Relaxed structures: P42/mnm RuO2(101) on P63/mmc Ru(10-10)

1 cell of RuO2(101) on 2 of Ru(10-10), with [010] along [0001]; the film is strained by −0.9% and −4.5% in the plane and +2.5% along its normal. The learned potential PET-MAD placed the film on the substrate, for up to three pairs of terminations. DFT then relaxed up to 6 Å on each side of the interface, with the rest of the substrate held and the rest of the film rigid, and the same atoms of each slab alone.

The interface (20 O and 30 Ru atoms), relaxed in r2SCAN+rVV10:
50
Lattice="0 4.2669 0 -5.3983 0 0 0 0 38.4" pbc="T T F"
Ru -5.397 3.196 7.55
Ru -2.698 3.196 7.55
Ru -4.047 1.063 8.212
Ru -1.348 1.063 8.212
Ru -4.05 3.199 9.736
Ru -1.35 3.199 9.736
Ru -2.699 1.065 10.505
Ru 0 1.065 10.505
Ru -2.7 3.2 12.089
Ru -0.001 3.2 12.089
Ru -4.048 1.067 12.853
Ru -1.349 1.065 12.853
Ru -4.042 3.182 14.438
Ru -1.343 3.216 14.438
Ru -5.376 1.062 15.173
Ru -2.677 1.07 15.173
Ru -2.765 3.168 16.718
Ru -0.065 3.231 16.718
Ru -4.024 0.97 17.499
Ru -1.325 1.162 17.499
O -0.646 2.858 18.686
O -3.345 3.541 18.686
Ru -1.758 0.05 19.588
Ru -4.457 2.082 19.588
O -0.178 0.834 20.455
O -2.877 1.297 20.455
O -4.188 3.029 21.419
O -1.489 3.37 21.419
Ru -2.677 2.135 22.234
Ru -5.377 4.264 22.234
O -3.831 0.87 23.089
O -1.133 1.261 23.089
O -2.518 2.988 24.018
O -5.217 3.411 24.019
Ru -0.964 2.133 24.858
Ru -3.663 4.265 24.856
O -2.084 0.834 25.683
O -4.794 1.3 25.68
O -0.794 2.981 26.63
O -3.493 3.418 26.628
Ru -4.636 2.153 27.479
Ru -1.936 4.248 27.478
O -0.383 0.854 28.295
O -3.082 1.278 28.296
O -4.473 3.013 29.242
O -1.772 3.384 29.24
Ru -0.207 0.102 30.06
Ru -2.907 2.03 30.065
O -4.127 0.897 30.859
O -1.426 1.241 30.861

The strained slab of P42/mnm RuO2(101) alone (20 O and 10 Ru atoms), relaxed in r2SCAN+rVV10:
30
Lattice="0 4.2669 0 -5.3983 0 0 0 0 25.6" pbc="T T F"
O -0.474 3.029 6.806
O -3.172 3.369 6.807
Ru -4.394 2.238 7.592
Ru -1.694 4.163 7.592
O -0.12 0.881 8.415
O -2.82 1.252 8.414
O -4.185 2.996 9.354
O -1.485 3.404 9.354
Ru -5.342 0.015 10.178
Ru -2.643 2.118 10.177
O -3.787 0.857 11.028
O -1.088 1.276 11.029
O -2.487 2.985 11.965
O -5.187 3.413 11.965
Ru -0.93 2.132 12.804
Ru -3.629 4.265 12.802
O -2.05 0.833 13.629
O -4.76 1.3 13.627
O -0.759 2.981 14.576
O -3.458 3.418 14.574
Ru -4.602 2.153 15.425
Ru -1.901 4.248 15.424
O -0.348 0.854 16.241
O -3.047 1.278 16.242
O -4.439 3.013 17.188
O -1.738 3.384 17.186
Ru -0.173 0.102 18.006
Ru -2.872 2.029 18.011
O -4.093 0.897 18.805
O -1.392 1.241 18.807
